Relaxed structures: Fm-3m ZrO2(111) on P63/mmc InSe(0001)

4 cells of ZrO2(111) on 3 of InSe(0001), with [1-10] along [1-100]; the film is strained by −3.0% and −3.0% in the plane and +3.5% along its normal. The learned potential PET-MAD placed the film on the substrate, for up to three pairs of terminations. DFT then relaxed up to 6 Å on each side of the interface, with the rest of the substrate held and the rest of the film rigid, and the same atoms of each slab alone.

The interface (18 In, 56 O, 18 Se and 28 Zr atoms), relaxed in r2SCAN+rVV10:
120
Lattice="0 6.9726 0 -6.0385 -3.4863 0 0 0 60.48" pbc="T T F"
Se -6.032 -1.156 7.733
Se -2.006 -1.156 7.733
Se -4.019 2.33 7.733
In -4.02 -2.317 9.002
In -6.033 1.17 9.002
In -2.007 1.17 9.002
In -4.026 -2.324 11.8
In -2.013 1.162 11.8
In 0 4.648 11.8
Se -2.013 -1.162 13.067
Se -4.026 2.324 13.067
Se 0 2.324 13.067
Se -4.026 -2.324 16.197
Se -2.013 1.162 16.197
Se 0 4.648 16.197
In -2.013 -1.162 17.464
In -4.026 2.324 17.464
In 0 2.324 17.464
In -2.013 -1.162 20.255
In -4.026 2.324 20.255
In 0 2.324 20.255
Se -4.026 -2.324 21.523
Se -2.013 1.162 21.523
Se 0 4.648 21.523
Se -2.013 -1.162 24.652
Se -4.026 2.324 24.652
Se 0 2.324 24.652
In -4.025 -2.324 25.915
In -2.012 1.161 25.918
In -0.002 4.649 25.903
In -4.024 -2.322 28.7
In -2.011 1.158 28.71
In -0.007 4.649 28.671
Se -4.047 2.314 29.948
Se -6.031 -1.139 29.958
Se -2.001 5.796 29.967
O -0.202 4.701 32.944
O -3.235 -0.513 32.961
O -0.221 1.19 32.972
O -3.212 2.955 32.976
Zr -5.236 -0.525 33.795
Zr -2.22 1.21 33.811
Zr -5.246 2.954 33.803
Zr -2.219 4.693 33.8
O -4.231 -2.269 34.573
O -1.217 -0.546 34.592
O -4.244 1.21 34.592
O -1.204 2.965 34.584
O -5.237 -0.537 36.017
O -2.218 1.214 36.006
O -5.238 2.963 36.011
O -2.228 4.692 36.017
Zr -4.234 -2.274 36.798
Zr -1.215 -0.532 36.801
Zr -4.234 1.212 36.8
Zr -1.213 2.955 36.8
O -3.224 -0.527 37.584
O -0.212 1.209 37.587
O -3.227 2.95 37.586
O -0.207 4.7 37.58
O -4.233 -2.275 39.067
O -1.214 -0.532 39.067
O -4.233 1.212 39.067
O -1.214 2.955 39.067
Zr -3.227 -0.532 39.846
Zr -0.208 1.212 39.846
Zr -3.227 2.955 39.846
Zr -0.208 4.698 39.846
O -5.24 -0.532 40.625
O -2.221 1.212 40.625
O -5.24 2.955 40.625
O -2.221 4.698 40.625
O -3.227 -0.532 42.104
O -0.208 1.212 42.104
O -3.227 2.955 42.104
O -0.208 4.698 42.104
Zr -5.24 -0.532 42.883
Zr -2.22 1.211 42.883
Zr -5.24 2.955 42.883
Zr -2.22 4.698 42.883
O -4.234 -2.275 43.662
O -1.214 -0.532 43.662
O -4.234 1.211 43.662
O -1.214 2.955 43.662
O -5.24 -0.532 45.141
O -2.221 1.212 45.141
O -5.24 2.955 45.141
O -2.221 4.698 45.141
Zr -4.233 -2.275 45.92
Zr -1.214 -0.532 45.92
Zr -4.233 1.211 45.92
Zr -1.214 2.955 45.92
O -3.227 -0.532 46.699
O -0.208 1.212 46.699
O -3.227 2.955 46.699
O -0.208 4.698 46.699
O -4.233 -2.274 48.172
O -1.214 -0.531 48.172
O -4.233 1.213 48.172
O -1.214 2.956 48.172
Zr -3.231 -0.531 48.948
Zr -0.211 1.212 48.948
Zr -3.231 2.955 48.948
Zr -0.211 4.699 48.948
O -5.24 -0.531 49.734
O -2.221 1.212 49.734
O -5.24 2.956 49.734
O -2.221 4.699 49.734
O -3.227 -0.534 51.159
O -0.208 1.209 51.159
O -3.227 2.952 51.159
O -0.208 4.695 51.159
Zr -5.242 -0.538 51.944
Zr -2.223 1.205 51.944
Zr -5.242 2.948 51.944
Zr -2.223 4.691 51.944
O -4.232 -2.275 52.795
O -1.213 -0.532 52.795
O -4.232 1.211 52.795
O -1.213 2.954 52.795

The strained slab of Fm-3m ZrO2(111) alone (56 O and 28 Zr atoms), relaxed in r2SCAN+rVV10:
84
Lattice="0 6.9726 0 -6.0385 -3.4863 0 0 0 33.6" pbc="T T F"
O -3.229 -0.53 6.875
O -0.209 1.214 6.875
O -3.228 2.957 6.874
O -0.208 4.698 6.875
Zr -5.241 -0.531 7.721
Zr -2.222 1.212 7.721
Zr -5.241 2.956 7.721
Zr -2.222 4.698 7.721
O -4.234 -2.274 8.505
O -1.215 -0.53 8.503
O -4.234 1.214 8.504
O -1.216 2.956 8.505
O -5.242 -0.53 9.931
O -2.222 1.212 9.933
O -5.243 2.956 9.933
O -2.222 4.7 9.932
Zr -4.236 -2.274 10.72
Zr -1.216 -0.531 10.72
Zr -4.236 1.212 10.72
Zr -1.216 2.955 10.72
O -3.23 -0.53 11.504
O -0.21 1.213 11.503
O -3.229 2.956 11.503
O -0.21 4.698 11.504
O -4.237 -2.273 12.984
O -1.217 -0.53 12.984
O -4.237 1.213 12.984
O -1.217 2.956 12.984
Zr -3.23 -0.53 13.764
Zr -0.211 1.213 13.764
Zr -3.23 2.956 13.764
Zr -0.211 4.699 13.764
O -5.243 -0.53 14.543
O -2.224 1.213 14.543
O -5.243 2.956 14.543
O -2.224 4.699 14.543
O -3.23 -0.53 16.021
O -0.211 1.213 16.021
O -3.23 2.956 16.021
O -0.211 4.699 16.021
Zr -5.243 -0.53 16.8
Zr -2.224 1.213 16.8
Zr -5.243 2.956 16.8
Zr -2.224 4.699 16.8
O -4.237 -2.273 17.579
O -1.218 -0.53 17.579
O -4.237 1.213 17.579
O -1.218 2.956 17.579
O -5.243 -0.53 19.058
O -2.224 1.213 19.058
O -5.243 2.956 19.058
O -2.224 4.699 19.058
Zr -4.236 -2.273 19.837
Zr -1.217 -0.53 19.837
Zr -4.236 1.213 19.837
Zr -1.217 2.956 19.837
O -3.23 -0.53 20.616
O -0.211 1.213 20.616
O -3.23 2.956 20.616
O -0.211 4.699 20.616
O -4.237 -2.272 22.089
O -1.217 -0.529 22.089
O -4.237 1.214 22.089
O -1.217 2.957 22.089
Zr -3.234 -0.53 22.865
Zr -0.214 1.214 22.865
Zr -3.234 2.957 22.865
Zr -0.214 4.7 22.865
O -5.243 -0.529 23.651
O -2.224 1.214 23.651
O -5.243 2.957 23.651
O -2.224 4.7 23.651
O -3.23 -0.533 25.076
O -0.211 1.21 25.076
O -3.23 2.953 25.076
O -0.211 4.697 25.076
Zr -5.245 -0.537 25.861
Zr -2.226 1.206 25.861
Zr -5.245 2.949 25.861
Zr -2.226 4.693 25.861
O -4.235 -2.274 26.713
O -1.216 -0.531 26.713
O -4.235 1.212 26.713
O -1.216 2.955 26.713
